Relaxed surfaces of Fe7Co (R-3m)

Miller indices refer to the conventional cell with roughly a = 4.0 Å, c = 19.8 Å. A slab's termination, or an adsorbate's site, needn't be the most stable one. Unless it was free, the lattice is the bulk crystal's, which may come from another functional.

A (11-20) slab (6 Co and 42 Fe atoms, net moment 125 μB), relaxed in r2SCAN:
48
Lattice="6.9795 0 0 -2.3289 6.5833 0 0 0 24.2193" pbc="T T F"
Fe 4.61 1.656 7.029
Fe 0.04 4.927 7.029
Fe 2.273 0.813 7.088
Fe -0.024 2.438 7.11
Fe 2.325 3.292 7.072
Fe 4.675 4.145 7.11
Fe 2.378 5.771 7.088
Co 0 0 7.176
Fe 3.49 0 9.066
Fe 5.825 0.837 9.088
Fe 1.187 1.656 9.09
Fe 3.512 2.474 9.073
Co -1.164 3.292 9.088
Fe 1.139 4.11 9.073
Fe 3.464 4.927 9.09
Fe -1.175 5.746 9.088
Co 0 0 11.103
Fe 2.306 0.811 11.1
Fe 4.624 1.641 11.103
Fe -0.022 2.459 11.108
Fe 2.325 3.292 11.098
Fe 4.673 4.124 11.108
Fe 0.027 4.942 11.103
Fe 2.344 5.772 11.1
Fe 3.49 0 13.121
Fe 5.837 0.832 13.111
Fe 1.191 1.65 13.117
Fe 3.509 2.481 13.119
Co -1.164 3.292 13.116
Fe 1.142 4.103 13.119
Fe 3.459 4.933 13.117
Fe -1.187 5.751 13.111
Co 0 0 15.132
Fe 2.303 0.818 15.146
Fe 4.628 1.635 15.129
Fe -0.01 2.455 15.131
Fe 4.661 4.129 15.131
Fe 0.022 4.948 15.129
Fe 2.348 5.765 15.146
Fe 2.325 3.292 15.154
Co -1.164 3.292 17.044
Fe 3.49 0 17.147
Fe 5.839 0.854 17.109
Fe 3.543 2.479 17.131
Fe 1.108 4.104 17.131
Fe -1.189 5.73 17.109
Fe 1.205 1.636 17.19
Fe 3.446 4.948 17.19

A (01-18) slab (6 Co and 42 Fe atoms, net moment 125.2 μB), relaxed in r2SCAN:
48
Lattice="4.0317 0 0 0 11.4012 0 0 0 24.2643" pbc="T T F"
Fe 2.016 11.394 7.01
Fe 0 1.468 7.137
Fe 0 4.196 7.084
Fe 2.016 5.713 7.099
Fe 0 7.112 7.092
Fe 2.016 8.559 7.083
Fe 0 10.017 7.148
Co 2.016 2.83 7.213
Fe 2.016 1.389 9.093
Fe 0 2.858 9.142
Fe 2.016 4.265 9.097
Fe 0 5.692 9.089
Fe 2.016 7.136 9.116
Fe 0 8.531 9.076
Fe 2.016 9.991 9.108
Co 0 11.397 9.109
Fe 2.016 0.005 11.144
Fe 0 1.404 11.117
Fe 2.016 2.849 11.129
Fe 0 4.292 11.149
Fe 2.016 5.684 11.108
Fe 0 7.132 11.139
Co 2.016 8.542 11.118
Fe 0 9.951 11.104
Fe 2.016 1.433 13.147
Fe 0 2.833 13.121
Co 0 5.697 13.146
Fe 2.016 7.107 13.126
Fe 2.016 9.947 13.116
Fe 0 11.39 13.135
Fe 2.016 4.288 13.161
Fe 0 8.555 13.156
Fe 0 7.103 15.149
Fe 2.016 11.381 15.122
Fe 0 1.449 15.171
Co 2.016 2.842 15.156
Fe 0 4.248 15.156
Fe 2.016 5.708 15.189
Fe 2.016 8.547 15.175
Fe 0 9.974 15.167
Co 0 0.008 17.052
Fe 2.016 1.37 17.127
Fe 2.016 4.222 17.117
Fe 0 5.68 17.181
Fe 2.016 7.127 17.172
Fe 0 8.526 17.166
Fe 2.016 10.044 17.18
Fe 0 2.845 17.254

A (0001) slab (2 Co and 14 Fe atoms, net moment 41.6 μB), relaxed in r2SCAN with the first 6 atoms held:
16
Lattice="4.0317 0 0 -2.0159 3.4916 0 0 0 26.4218" pbc="T T F"
Fe 0 2.328 11.157
Fe 0 0 12.006
Fe 2.016 1.164 12.772
Fe 0 2.328 13.65
Co 0 0 14.447
Fe 2.016 1.164 15.244
Fe 0 0 7.19
Co 2.016 1.164 7.938
Fe 0 2.328 8.54
Fe 0 0 9.537
Fe 2.016 1.164 10.312
Fe 0 2.328 16.107
Fe 0 0 16.891
Fe 2.016 1.164 17.843
Fe 0 2.328 18.499
Fe 0 0 19.269

A (10-11) slab (6 Co and 42 Fe atoms, net moment 128.3 μB), relaxed in r2SCAN:
48
Lattice="4.0317 0 0 0 13.3641 0 0 0 24.4546" pbc="T T F"
Fe 0 9.888 7.156
Fe 2.016 0.645 7.629
Fe 0 7.449 7.563
Fe 0 4.97 7.882
Fe 2.016 11.54 7.925
Fe 2.016 9.089 8.321
Fe 0 2.466 8.364
Co 0 0.015 8.774
Co 2.016 6.663 8.759
Fe 2.016 4.258 9.107
Fe 0 10.976 9.241
Fe 2.016 1.84 9.625
Fe 0 8.536 9.647
Fe 0 6.096 10.05
Fe 2.016 12.765 10.084
Fe 0 3.654 10.467
Fe 2.016 10.328 10.522
Fe 0 1.191 10.927
Fe 2.016 7.883 10.942
Fe 2.016 5.443 11.343
Fe 0 12.13 11.396
Fe 2.016 3.025 11.789
Fe 0 9.701 11.829
Co 2.016 0.608 12.227
Co 0 7.29 12.227
Fe 0 4.88 12.626
Fe 2.016 11.555 12.666
Fe 0 2.451 13.059
Fe 2.016 9.137 13.111
Fe 0 0.025 13.528
Fe 2.016 6.697 13.513
Fe 2.016 4.253 13.933
Fe 0 10.926 13.988
Fe 2.016 1.816 14.371
Fe 0 8.485 14.404
Fe 0 6.044 14.807
Fe 2.016 12.74 14.829
Fe 0 3.605 15.214
Fe 2.016 10.323 15.348
Co 0 1.202 15.68
Co 2.016 7.918 15.696
Fe 2.016 5.492 16.134
Fe 0 12.114 16.09
Fe 2.016 3.04 16.53
Fe 0 9.61 16.572
Fe 2.016 0.572 16.825
Fe 0 7.131 16.892
Fe 0 4.692 17.299

A (10-14) slab (4 Co and 28 Fe atoms, net moment 85.7 μB), relaxed in r2SCAN with the first 16 atoms held:
32
Lattice="4.0317 0 0 0 8.0603 0 0 0 24.1485" pbc="T T F"
Co 0 4.027 9.938
Fe 2.016 6.067 9.92
Fe 0 8.057 9.938
Fe 2.016 1.987 9.955
Fe 0 2.034 11.348
Fe 2.016 4.049 11.348
Fe 0 6.022 11.377
Fe 2.016 8.036 11.378
Fe 0 0.023 12.771
Fe 2.016 2.013 12.788
Fe 0 4.004 12.805
Co 2.016 6.044 12.788
Fe 0 1.993 14.228
Fe 2.016 4.051 14.198
Fe 0 6.065 14.198
Fe 2.016 8.039 14.228
Fe 0 3.907 7.023
Fe 2.016 5.96 7.112
Fe 0 7.971 7.098
Co 2.016 2.162 7.181
Fe 2.016 0.015 8.445
Fe 0 2.015 8.479
Fe 2.016 4.014 8.527
Fe 0 5.994 8.491
Fe 2.016 2.018 15.675
Fe 0 4.037 15.674
Fe 2.016 6.042 15.686
Co 0 8.053 15.679
Fe 2.016 0.002 16.99
Fe 0 2.018 17.013
Fe 2.016 4.023 17.034
Fe 0 6.037 17.017

A (01-12) slab (4 Co and 28 Fe atoms, net moment 83.8 μB), relaxed in r2SCAN with the first 12 atoms held:
32
Lattice="4.0317 0 0 0 6.9795 0 0 0 26.5023" pbc="T T F"
Fe 0 2.349 11.203
Fe 2.016 5.79 11.186
Fe 2.016 1.161 12.018
Co 0 4.651 12.018
Fe 2.016 3.511 12.849
Fe 0 6.952 12.832
Fe 0 2.295 13.653
Fe 2.016 5.841 13.673
Fe 2.016 1.185 14.495
Fe 0 4.626 14.478
Co 2.016 3.486 15.309
Fe 0 6.976 15.309
Fe 2.016 1.263 7.201
Fe 0 4.574 7.155
Fe 2.016 3.553 8.013
Fe 0 6.9 7.995
Fe 0 2.308 8.58
Co 2.016 5.827 8.705
Fe 2.016 1.15 9.539
Fe 0 4.656 9.557
Fe 0 0.02 10.385
Fe 2.016 3.465 10.379
Fe 0 2.351 16.113
Fe 2.016 5.788 16.132
Fe 2.016 1.135 16.947
Fe 0 4.672 16.968
Fe 2.016 3.504 17.868
Fe 0 6.976 17.882
Co 0 2.317 18.468
Fe 2.016 5.844 18.612
Fe 2.016 1.306 19.301
Fe 0 4.507 19.303

A (01-15) slab (4 Co and 28 Fe atoms, net moment 84.5 μB), relaxed in r2SCAN with the first 12 atoms held:
32
Lattice="4.0317 0 0 2.0159 8.784 0 0 0 24.2376" pbc="T T F"
Co 2.016 6.002 10.319
Fe 4.032 4.634 10.663
Fe 2.016 3.206 10.953
Fe 4.032 1.861 11.318
Fe 2.016 0.454 11.627
Fe 2.016 7.831 11.937
Fe 4.032 6.486 12.301
Fe 2.016 5.057 12.591
Co 4.032 3.689 12.935
Fe 2.016 2.321 13.279
Fe 4.032 0.893 13.569
Fe 4.032 8.332 13.933
Fe 2.016 2.373 7.225
Fe 4.032 0.729 7.394
Co 4.032 8.281 7.836
Fe 2.016 6.924 8.058
Fe 4.032 5.498 8.245
Fe 2.016 4.228 8.765
Fe 4.032 2.798 8.872
Fe 2.016 1.379 9.319
Fe 4.032 0.002 9.687
Fe 4.032 7.345 9.98
Fe 2.016 6.942 14.257
Fe 4.032 5.518 14.557
Fe 2.016 4.151 14.921
Fe 4.032 2.718 15.305
Co 2.016 1.346 15.472
Fe 4.032 0.079 15.921
Fe 4.032 7.403 16.198
Fe 2.016 6.009 16.495
Fe 4.032 4.671 16.864
Fe 2.016 3.124 17.013

A (10-17) slab (5 Co and 35 Fe atoms, net moment 107.2 μB), relaxed in r2SCAN with the first 16 atoms held:
40
Lattice="4.0317 0 0 -2.0159 10.4723 0 0 0 24.8319" pbc="T T F"
Fe 2.016 1.958 10.314
Fe 0 6.222 10.591
Co 0 0 10.886
Fe 2.016 4.25 11.18
Fe 0 8.514 11.458
Fe 0 2.312 11.728
Fe 2.016 6.594 11.983
Fe 2.016 0.405 12.237
Fe 0 4.674 12.508
Fe 2.016 8.938 12.785
Co 2.016 2.716 13.08
Fe 0 6.966 13.374
Fe 0 0.758 13.651
Fe 2.016 5.028 13.922
Fe 0 9.311 14.177
Fe 0 3.121 14.431
Fe 0 2.859 7.079
Fe 2.016 7.267 7.437
Fe 2.016 1.094 7.625
Fe 0 5.366 7.894
Fe 2.016 9.676 8.066
Fe 2.016 3.496 8.341
Co 0 7.748 8.655
Fe 0 1.486 8.981
Fe 2.016 5.799 9.241
Fe 0 10.052 9.522
Fe 0 3.865 9.777
Fe 2.016 8.169 10.045
Fe 2.016 7.372 14.716
Fe 2.016 1.172 15.013
Co 0 5.438 15.297
Fe 2.016 9.682 15.554
Fe 2.016 3.513 15.87
Fe 0 7.75 16.156
Fe 0 1.524 16.441
Fe 2.016 5.902 16.638
Fe 0 10.112 16.968
Fe 0 3.936 17.142
Co 2.016 8.297 17.35
Fe 2.016 2.064 17.699

A (10-10) slab (9 Co and 63 Fe atoms, net moment 191.7 μB), relaxed in r2SCAN:
72
Lattice="4.0317 0 0 0 19.7397 0 0 0 23.4508" pbc="T T F"
Fe 0 2.602 7.087
Fe 0 5.086 7.092
Fe 0 10.027 7.074
Fe 0 12.55 7.125
Fe 0 15.026 7.061
Fe 0 17.515 7.091
Fe 0 7.538 7.15
Co 0 0.162 7.273
Fe 2.016 11.473 8.129
Fe 2.016 1.652 8.189
Fe 2.016 4.116 8.173
Co 2.016 6.56 8.203
Fe 2.016 8.992 8.158
Fe 2.016 13.955 8.177
Fe 2.016 16.44 8.153
Fe 2.016 18.925 8.202
Fe 0 0.83 9.439
Fe 0 3.308 9.393
Fe 0 5.781 9.392
Fe 0 8.257 9.385
Fe 0 10.725 9.363
Co 0 13.181 9.384
Fe 0 15.628 9.372
Fe 0 18.091 9.396
Fe 2.016 9.874 10.544
Fe 2.016 12.365 10.536
Co 2.016 0.009 10.588
Fe 2.016 2.451 10.579
Fe 2.016 4.914 10.557
Fe 2.016 7.386 10.556
Fe 2.016 14.837 10.552
Fe 2.016 17.299 10.556
Fe 0 4.135 11.729
Co 0 6.58 11.725
Fe 0 9.025 11.722
Fe 0 11.478 11.69
Fe 0 13.961 11.719
Fe 0 16.45 11.725
Fe 0 18.938 11.732
Fe 0 1.682 11.761
Fe 2.016 0.795 12.915
Fe 2.016 3.286 12.907
Fe 2.016 5.774 12.895
Fe 2.016 8.246 12.894
Fe 2.016 10.708 12.871
Co 2.016 13.151 12.863
Fe 2.016 15.6 12.895
Fe 2.016 18.063 12.899
Fe 0 12.33 14.012
Fe 0 2.435 14.088
Fe 0 4.902 14.066
Fe 0 7.378 14.059
Fe 0 9.852 14.058
Fe 0 14.808 14.055
Fe 0 17.272 14.078
Co 0 19.719 14.067
Co 2.016 6.6 15.248
Fe 2.016 13.975 15.249
Fe 2.016 1.687 15.322
Fe 2.016 4.168 15.293
Fe 2.016 9.044 15.278
Fe 2.016 11.508 15.261
Fe 2.016 16.46 15.298
Fe 2.016 18.944 15.273
Co 0 12.998 16.178
Fe 0 0.609 16.326
Fe 0 5.622 16.3
Fe 0 3.133 16.377
Fe 0 8.074 16.358
Fe 0 10.557 16.363
Fe 0 15.385 16.36
Fe 0 17.873 16.39

A (12-38) slab (9 Co and 63 Fe atoms, net moment 191.1 μB), relaxed in r2SCAN:
72
Lattice="8.0603 0 0 4.027 9.875 0 0 0 23.4779" pbc="T T F"
Fe 2.097 2.305 7.14
Fe 5.985 2.27 7.128
Fe 6.097 4.749 7.111
Fe 1.956 4.776 7.09
Fe 6.015 7.202 7.1
Fe 6.05 9.694 7.101
Fe 10.107 7.295 7.16
Co 10.057 9.739 7.292
Fe 4.023 0.847 8.219
Fe 8.067 0.85 8.17
Co 4.029 3.3 8.231
Fe 8.066 3.325 8.157
Fe 4.014 5.747 8.176
Fe 8.071 5.81 8.219
Fe 4.058 8.255 8.202
Fe 8.029 8.251 8.162
Fe 1.995 1.635 9.391
Fe 6.066 1.637 9.414
Fe 2.019 4.118 9.408
Fe 6.037 4.097 9.392
Fe 6.038 6.57 9.4
Co 10.072 6.569 9.41
Fe 6.063 9.049 9.406
Fe 10.051 9.023 9.436
Fe 4.008 2.455 10.566
Fe 8.078 2.477 10.574
Fe 4.046 4.94 10.579
Fe 8.036 4.926 10.564
Fe 4.006 7.39 10.563
Fe 8.075 7.408 10.582
Fe 4.032 9.872 10.576
Co 8.051 9.868 10.58
Fe 2.027 0.835 11.744
Fe 6.024 0.809 11.734
Co 2.01 3.29 11.739
Fe 6.04 3.29 11.739
Fe 10.053 5.745 11.734
Fe 6.057 5.772 11.744
Fe 6.014 8.229 11.709
Fe 10.094 8.226 11.769
Fe 8.035 1.64 12.899
Fe 4.045 1.654 12.914
Fe 4.003 4.103 12.904
Fe 8.073 4.125 12.912
Fe 4.015 6.583 12.902
Co 8.057 6.587 12.898
Fe 8.033 9.047 12.896
Fe 4.042 9.066 12.915
Fe 6.057 7.433 14.042
Co 2.009 0.011 14.068
Fe 6.043 0.01 14.078
Fe 2.001 2.463 14.07
Fe 6.044 2.483 14.086
Fe 2.026 4.945 14.087
Fe 6.015 4.943 14.064
Fe 10.045 7.406 14.072
Co 8.052 3.28 15.247
Fe 4.009 0.77 15.259
Fe 8.066 0.833 15.302
Fe 4.015 3.255 15.321
Fe 4.014 5.73 15.308
Fe 8.058 5.734 15.259
Fe 3.99 8.2 15.275
Fe 8.079 8.205 15.316
Co 6.051 6.717 16.186
Fe 1.924 4.275 16.338
Fe 6.095 4.31 16.35
Fe 6.001 9.161 16.318
Fe 2.065 1.805 16.388
Fe 5.984 1.831 16.367
Fe 10.057 6.761 16.377
Fe 10.093 9.253 16.378

A (11-23) slab (12 Co and 84 Fe atoms, net moment 252.8 μB), relaxed in r2SCAN:
96
Lattice="6.9831 0 0 -2.3277 13.7635 0 0 0 25.7046" pbc="T T F"
Fe 4.472 4.387 7.17
Fe -0.132 3.516 7.365
Fe -1.347 10.401 7.421
Fe 2.323 2.882 7.601
Fe 1.068 9.78 7.56
Fe 4.642 2.01 7.841
Fe 3.426 8.848 7.885
Co -0.013 1.238 8.14
Co -1.222 8.121 8.129
Fe 1.119 7.36 8.247
Fe 2.282 0.446 8.255
Fe 2.302 13.347 8.418
Fe 3.469 6.444 8.461
Fe 5.851 5.749 8.697
Fe 4.664 12.611 8.684
Fe 1.207 4.937 8.928
Fe 0.03 11.799 8.93
Fe 2.354 11.013 9.217
Fe 3.501 4.125 9.298
Fe 5.82 3.388 9.48
Fe 4.638 10.254 9.493
Fe 1.172 2.566 9.73
Fe -0.008 9.442 9.722
Co 3.488 1.767 9.963
Co 2.312 8.659 9.964
Fe 5.806 0.996 10.187
Fe 4.642 7.879 10.205
Fe 1.168 0.169 10.43
Fe -0.002 7.058 10.439
Fe 1.172 13.195 10.643
Fe 2.324 6.317 10.665
Fe 4.66 5.52 10.938
Fe 3.494 12.39 10.899
Fe 0.009 4.711 11.167
Fe -1.157 11.585 11.163
Fe 2.329 3.965 11.424
Fe 1.165 10.843 11.391
Fe 4.66 3.132 11.666
Fe 3.484 10.01 11.667
Co -0.002 2.365 11.887
Co -1.169 9.246 11.889
Fe 2.325 1.597 12.122
Fe 1.153 8.48 12.135
Fe 4.648 0.758 12.374
Fe 3.48 7.645 12.386
Fe -0.001 0.023 12.593
Fe -1.167 6.911 12.616
Fe 0.004 12.979 12.845
Fe 1.16 6.099 12.86
Fe 3.493 5.291 13.111
Fe 2.331 12.167 13.088
Fe 5.827 4.557 13.331
Fe 4.667 11.433 13.318
Fe 1.166 3.718 13.583
Fe 0.01 10.598 13.57
Co 3.494 2.949 13.817
Co 2.333 9.832 13.816
Fe 5.815 2.183 14.038
Fe 4.663 9.068 14.037
Fe 1.163 1.349 14.28
Fe -0.001 8.235 14.313
Fe 3.483 0.603 14.537
Fe 2.321 7.493 14.541
Fe 4.653 6.688 14.806
Fe 3.487 13.558 14.767
Fe -1.16 12.761 15.04
Fe -0.008 5.883 15.062
Fe 2.324 5.145 15.275
Fe 1.166 12.02 15.266
Fe 4.669 4.319 15.517
Fe 3.505 11.199 15.499
Co 0.004 3.547 15.741
Co -1.148 10.419 15.741
Fe 2.319 2.749 15.975
Fe 1.172 9.636 15.983
Fe 4.655 1.927 16.224
Fe 3.509 8.824 16.211
Fe -0.009 1.19 16.407
Fe -1.191 8.065 16.487
Fe 2.285 0.377 16.777
Fe 1.134 7.279 16.774
Fe 3.483 6.467 17.021
Fe 2.296 13.329 17.008
Fe 4.678 12.634 17.244
Fe 5.845 5.731 17.287
Fe 1.21 4.869 17.45
Fe 0.045 11.718 17.458
Co 3.505 4.077 17.564
Co 2.386 10.957 17.575
Fe 4.721 10.23 17.82
Fe 5.832 3.304 17.864
Fe 1.169 2.433 18.104
Fe 0.096 9.298 18.144
Fe 3.624 1.799 18.34
Fe 2.511 8.677 18.284
Fe 6.003 0.927 18.535

A (1 0 -1 10) slab (6 Co and 42 Fe atoms, net moment 127.8 μB), relaxed in r2SCAN:
48
Lattice="4.0317 0 0 0 13.3698 0 0 0 24.3979" pbc="T T F"
Fe 0 2.146 7.104
Fe 0 4.704 7.457
Fe 2.016 11.378 7.548
Fe 2.016 0.523 7.898
Co 0 7.175 8.032
Fe 2.016 3.028 8.251
Fe 0 9.66 8.356
Fe 2.016 5.485 8.719
Fe 0 12.167 8.651
Fe 2.016 7.951 9.108
Fe 0 1.192 9.229
Fe 0 3.633 9.601
Co 2.016 10.332 9.62
Fe 0 6.074 10.026
Fe 2.016 12.75 10.061
Fe 2.016 1.834 10.458
Fe 0 8.503 10.486
Fe 2.016 4.238 10.919
Fe 0 10.953 10.897
Fe 2.016 6.682 11.335
Co 0 13.358 11.349
Fe 0 2.42 11.785
Fe 2.016 9.125 11.764
Fe 0 4.874 12.185
Fe 2.016 11.535 12.213
Fe 2.016 0.62 12.613
Fe 0 7.285 12.634
Co 2.016 3.051 13.049
Fe 0 9.727 13.063
Fe 2.016 5.456 13.501
Fe 0 12.171 13.479
Fe 0 1.205 13.94
Fe 2.016 7.906 13.912
Fe 0 3.66 14.337
Fe 2.016 10.335 14.372
Co 0 6.077 14.778
Fe 2.016 12.776 14.797
Fe 2.016 1.847 15.169
Fe 0 8.458 15.29
Fe 2.016 4.242 15.747
Fe 0 10.925 15.679
Fe 2.016 6.749 16.042
Fe 0 0.011 16.147
Co 2.016 9.234 16.366
Fe 0 2.517 16.5
Fe 0 5.031 16.85
Fe 2.016 11.705 16.94
Fe 2.016 0.893 17.294

A (1 0 -1 16) slab (9 Co and 63 Fe atoms, net moment 191.8 μB), relaxed in r2SCAN:
72
Lattice="4.0317 0 0 0 19.75 0 0 0 23.5026" pbc="T T F"
Fe 0 1.482 7.141
Fe 0 4.002 7.124
Fe 0 11.315 7.083
Fe 0 13.763 7.141
Fe 0 16.253 7.105
Fe 0 18.74 7.121
Fe 0 8.855 7.172
Co 0 6.449 7.308
Fe 2.016 14.818 8.135
Fe 2.016 0.039 8.196
Fe 2.016 2.518 8.212
Fe 2.016 4.963 8.247
Fe 2.016 7.438 8.221
Co 2.016 9.885 8.213
Fe 2.016 12.324 8.2
Fe 2.016 17.293 8.199
Fe 0 0.803 9.436
Fe 0 3.278 9.439
Fe 0 10.69 9.394
Co 0 13.14 9.393
Fe 0 15.612 9.399
Fe 0 18.094 9.378
Fe 0 5.743 9.461
Fe 0 8.21 9.452
Fe 2.016 13.988 10.527
Fe 2.016 1.651 10.573
Fe 2.016 4.098 10.646
Fe 2.016 6.571 10.631
Fe 2.016 9.051 10.568
Fe 2.016 11.504 10.586
Co 2.016 16.454 10.551
Fe 2.016 18.915 10.597
Fe 0 12.35 11.712
Fe 0 14.805 11.725
Fe 0 17.287 11.716
Fe 0 2.458 11.786
Fe 0 4.94 11.778
Fe 0 7.394 11.79
Fe 0 9.872 11.751
Co 0 19.747 11.751
Fe 2.016 0.83 12.905
Fe 2.016 8.24 12.916
Fe 2.016 10.694 12.934
Fe 2.016 13.174 12.872
Fe 2.016 15.647 12.856
Fe 2.016 18.094 12.93
Co 2.016 3.291 12.952
Fe 2.016 5.757 12.975
Fe 0 14.002 14.042
Fe 0 1.651 14.124
Fe 0 4.133 14.104
Co 0 6.604 14.109
Fe 0 9.055 14.109
Fe 0 11.535 14.05
Fe 0 16.466 14.064
Fe 0 18.942 14.066
Fe 2.016 2.452 15.303
Fe 2.016 7.42 15.303
Co 2.016 9.86 15.289
Fe 2.016 12.307 15.282
Fe 2.016 14.782 15.256
Fe 2.016 17.227 15.29
Fe 2.016 19.706 15.307
Fe 2.016 4.926 15.368
Co 0 13.296 16.195
Fe 0 10.89 16.33
Fe 0 1.005 16.382
Fe 0 3.492 16.397
Fe 0 5.982 16.362
Fe 0 8.43 16.42
Fe 0 15.743 16.379
Fe 0 18.263 16.362

A (11-26) slab (6 Co and 42 Fe atoms, net moment 127.5 μB), relaxed in r2SCAN:
48
Lattice="6.9831 0 0 2.3277 7.7168 0 0 0 24.4218" pbc="T T F"
Fe 4.943 4.826 7.152
Fe 2.568 5.578 7.458
Fe 1.254 1.713 7.585
Fe 7.085 6.218 7.918
Co 5.941 2.483 8.045
Fe 3.532 3.108 8.308
Fe 4.711 7.041 8.316
Fe 1.179 3.888 8.69
Fe 9.302 7.692 8.71
Fe 4.624 0.718 9.121
Fe 5.855 4.551 9.249
Co 2.331 1.399 9.629
Fe 3.513 5.256 9.617
Fe 6.995 2.077 10.064
Fe 8.162 5.98 10.054
Fe 4.651 2.8 10.492
Fe 5.827 6.664 10.472
Fe 2.328 3.486 10.896
Fe 3.502 7.377 10.935
Co 5.823 0.342 11.34
Fe 7.002 4.205 11.38
Fe 3.499 1.023 11.78
Fe 4.659 4.929 11.796
Fe 1.172 1.767 12.23
Fe 2.32 5.585 12.192
Fe 5.816 2.424 12.626
Fe 6.975 6.329 12.641
Fe 3.473 3.148 13.042
Co 4.651 7.011 13.082
Fe 8.146 3.866 13.525
Fe 9.301 7.693 13.487
Fe 5.824 4.553 13.93
Fe 4.648 0.689 13.95
Fe 2.313 1.373 14.368
Fe 3.48 5.275 14.358
Fe 6.961 2.096 14.805
Co 8.143 5.953 14.792
Fe 4.62 2.802 15.173
Fe 5.851 6.634 15.3
Fe 2.312 3.465 15.731
Fe 3.501 7.377 15.712
Fe 5.763 0.311 16.106
Fe 6.943 4.245 16.114
Co 4.534 4.869 16.377
Fe 3.389 1.135 16.504
Fe 2.238 5.64 16.837
Fe 0.923 1.775 16.964
Fe 5.532 2.527 17.27

A (02-21) slab (6 Co and 42 Fe atoms, net moment 127.5 μB), relaxed in r2SCAN with the first 18 atoms held:
48
Lattice="4.0317 0 0 -2.0159 13.2111 0 0 0 24.3562" pbc="T T F"
Fe 2.016 12.007 10.33
Fe 0 1.258 10.548
Fe 0 3.712 10.765
Co 0 6.144 10.98
Fe 0 8.576 11.195
Fe 0 11.03 11.412
Fe 2.016 0.281 11.63
Fe 2.016 2.764 11.85
Fe 2.016 5.248 12.069
Fe 2.016 7.71 12.287
Fe 2.016 10.164 12.504
Co 2.016 12.596 12.719
Fe 0 1.816 12.934
Fe 0 4.271 13.151
Fe 0 6.733 13.369
Fe 0 9.216 13.589
Fe 0 11.7 13.808
Fe 2.016 0.951 14.026
Fe 2.016 1.705 7.167
Fe 2.016 4.188 7.319
Co 2.016 6.561 7.688
Fe 2.016 9.005 7.732
Fe 2.016 11.459 7.965
Fe 0 0.643 8.258
Fe 0 3.068 8.287
Fe 0 5.537 8.547
Fe 0 7.985 8.742
Fe 0 10.437 8.959
Co 0 12.883 9.182
Fe 2.016 2.148 9.451
Fe 2.016 4.601 9.668
Fe 2.016 7.064 9.906
Fe 2.016 9.545 10.096
Fe 2.016 3.393 14.264
Co 2.016 5.831 14.458
Fe 2.016 8.262 14.691
Fe 2.016 10.718 14.886
Fe 0 0.025 15.211
Fe 0 2.508 15.417
Fe 0 4.969 15.596
Fe 0 7.41 15.846
Fe 0 9.855 16.049
Co 0 12.223 16.086
Fe 2.016 1.342 16.388
Fe 2.016 3.824 16.621
Fe 2.016 6.298 16.766
Fe 2.016 8.801 17.052
Fe 2.016 11.379 17.11
